Relaxed surfaces of NiPt8 (I4/mmm)

Miller indices refer to the conventional cell with roughly a = 8.4 Å, c = 3.9 Å. A slab's termination, or an adsorbate's site, needn't be the most stable one. Unless it was free, the lattice is the bulk crystal's, which may come from another functional.

A (301) slab (6 Ni and 48 Pt atoms, net moment 14.2 μB), relaxed in r2SCAN:
54
Lattice="8.3028 0 0 -4.143 7.1952 0 0 0 25.5282" pbc="T T F"
Pt 1.391 0.772 7.115
Pt 4.185 5.604 7.115
Pt 4.136 0.796 7.171
Pt 6.923 0.798 7.165
Pt 0.012 3.231 7.152
Pt 2.733 3.22 7.163
Pt 5.534 3.213 7.171
Ni -1.393 5.605 7.163
Pt 1.366 5.573 7.152
Ni 1.379 4.003 9.323
Pt 0.005 1.633 9.438
Pt 2.759 1.639 9.433
Pt -1.355 4.018 9.371
Pt 4.116 3.986 9.433
Pt -2.758 6.395 9.379
Pt 0.002 6.365 9.371
Pt 2.747 6.376 9.438
Pt 5.51 1.614 9.488
Pt 2.77 0.027 11.638
Pt 1.405 2.435 11.605
Ni 4.148 2.402 11.608
Pt 0.022 4.788 11.597
Pt 2.751 4.762 11.605
Pt 5.518 4.781 11.638
Pt 5.534 0.037 11.694
Pt 8.267 0.021 11.713
Pt 6.89 2.381 11.694
Pt 4.165 0.828 13.834
Pt 2.787 3.189 13.815
Pt 5.52 3.173 13.834
Pt 1.346 0.775 13.924
Ni 6.907 0.807 13.921
Pt -0.018 3.182 13.89
Pt -1.413 5.617 13.931
Pt 1.393 5.623 13.89
Pt 4.16 5.642 13.924
Pt 5.544 1.595 16.04
Pt -0.008 1.57 16.096
Pt 2.746 1.576 16.09
Pt 1.367 4.01 16.149
Pt 4.164 4.029 16.09
Pt 2.795 6.418 16.096
Pt -1.393 4.04 16.158
Ni -2.77 6.402 16.205
Pt -0.036 6.387 16.158
Pt -1.385 2.413 18.357
Pt 1.36 2.437 18.413
Pt 4.131 2.412 18.363
Pt -2.757 4.832 18.376
Ni 0.002 4.799 18.365
Pt 2.726 4.8 18.413
Pt -4.125 7.185 18.365
Pt -1.403 7.173 18.376
Pt 1.378 7.191 18.357

A (110) slab (4 Ni and 32 Pt atoms, net moment 9.9 μB), relaxed in r2SCAN:
36
Lattice="6.174 0 0 -2.4397 7.4156 0 0 0 23.9527" pbc="T T F"
Pt 3.75 1.233 7.178
Pt 1.196 2.439 7.188
Pt 4.954 3.703 7.182
Pt 2.53 4.941 7.178
Pt -0.024 6.147 7.188
Pt 3.734 7.411 7.182
Ni -0.57 1.834 9.024
Ni -1.79 5.542 9.024
Pt 1.845 0.591 9.052
Pt 3.159 3.082 9.054
Pt 0.625 4.299 9.052
Pt 1.939 6.79 9.054
Pt -1.181 3.682 10.943
Pt -2.401 7.389 10.943
Pt 3.786 1.231 10.968
Pt 1.257 2.443 10.98
Pt 2.566 4.938 10.968
Pt 0.037 6.151 10.98
Pt 1.867 0.583 12.985
Pt -0.559 1.839 13.009
Pt 3.177 3.078 12.972
Pt 0.648 4.291 12.985
Pt -1.779 5.547 13.009
Pt 1.957 6.786 12.972
Pt 3.808 1.222 14.901
Pt 1.275 2.439 14.899
Ni -1.17 3.687 14.929
Pt 2.589 4.93 14.901
Pt 0.055 6.147 14.899
Ni -2.39 7.395 14.929
Pt 1.904 0.58 16.774
Pt -0.52 1.818 16.771
Pt 3.238 3.082 16.765
Pt 0.684 4.288 16.774
Pt -1.74 5.526 16.771
Pt 2.018 6.79 16.765

A (411) slab (6 Ni and 48 Pt atoms, net moment 16.1 μB), relaxed in r2SCAN:
54
Lattice="8.3028 0 0 -1.394 9.0253 0 0 0 24.3536" pbc="T T F"
Pt 1.409 2.125 7.328
Pt 6.964 2.109 7.301
Pt 4.102 2.162 7.328
Pt 1.389 8.919 7.735
Pt 4.146 8.939 7.708
Ni -1.378 8.948 7.786
Pt 5.562 6.736 8.231
Pt -0.033 6.732 8.313
Pt 2.796 6.698 8.288
Pt 4.163 4.429 8.749
Pt 1.398 4.419 8.802
Pt 6.923 4.435 8.774
Ni 2.771 2.106 9.516
Pt 0.024 2.127 9.564
Pt 5.517 2.184 9.575
Pt -0.006 8.829 10.096
Pt 5.535 8.804 10.105
Pt 2.742 8.835 10.161
Pt 4.167 6.446 10.694
Pt 6.888 6.441 10.699
Pt 1.375 6.486 10.742
Pt 2.794 4.191 11.203
Ni 5.532 4.226 11.242
Pt -0.031 4.26 11.327
Pt 1.418 1.904 11.819
Pt 4.136 1.948 11.81
Pt 6.892 1.937 11.875
Pt 1.376 8.531 12.544
Pt 6.923 8.542 12.478
Pt 4.094 8.575 12.535
Pt 5.543 6.218 13.027
Ni -0.02 6.252 13.111
Pt 2.718 6.287 13.15
Pt 4.137 3.992 13.612
Pt 1.345 4.033 13.659
Pt 6.927 4.038 13.655
Pt 2.77 1.643 14.192
Pt -0.023 1.674 14.249
Pt 5.517 1.65 14.258
Pt -0.005 8.294 14.779
Ni 2.741 8.373 14.837
Pt 5.488 8.351 14.789
Pt 1.349 6.05 15.605
Pt 6.892 6.044 15.579
Pt 4.114 6.059 15.551
Pt 5.545 3.747 16.04
Pt -0.05 3.742 16.122
Pt 2.716 3.78 16.065
Pt 1.366 1.54 16.646
Ni 6.89 1.53 16.568
Pt 4.123 1.56 16.619
Pt 1.41 8.316 17.025
Pt 4.103 8.354 17.026
Pt 6.851 8.369 17.053

A (211) slab (4 Ni and 32 Pt atoms, net moment 10.6 μB), relaxed in r2SCAN:
36
Lattice="6.174 0 0 -1.8596 8.0918 0 0 0 24.1118" pbc="T T F"
Pt 1.763 1.768 7.293
Pt 1.165 4.538 7.302
Pt 0.462 7.237 7.285
Pt 4.906 5.364 7.948
Pt 5.552 2.702 8.041
Ni 4.306 8.074 8.046
Pt 3.84 0.856 8.789
Pt 2.582 6.289 8.823
Pt 3.176 3.531 8.9
Pt 1.251 1.7 9.845
Pt 0.667 4.396 9.903
Pt 0.044 7.1 9.868
Ni 4.948 2.545 10.674
Pt 4.334 5.223 10.722
Pt 3.706 7.981 10.657
Pt 3.156 0.734 11.615
Pt 2.567 3.424 11.642
Pt 1.928 6.085 11.689
Pt 0.586 1.579 12.422
Pt -0.053 4.24 12.47
Pt -0.642 6.93 12.497
Pt 4.355 2.441 13.39
Ni 3.741 5.119 13.437
Pt 3.123 7.774 13.455
Pt 2.471 0.564 14.244
Pt 1.847 3.268 14.209
Pt 1.263 5.964 14.267
Pt -0.662 4.133 15.212
Pt -0.068 1.375 15.289
Pt -1.325 6.808 15.323
Pt 3.137 4.961 16.071
Ni 2.522 7.681 16.066
Pt 3.782 2.3 16.164
Pt 2.052 0.426 16.827
Pt 1.349 3.126 16.81
Pt 0.751 5.896 16.818
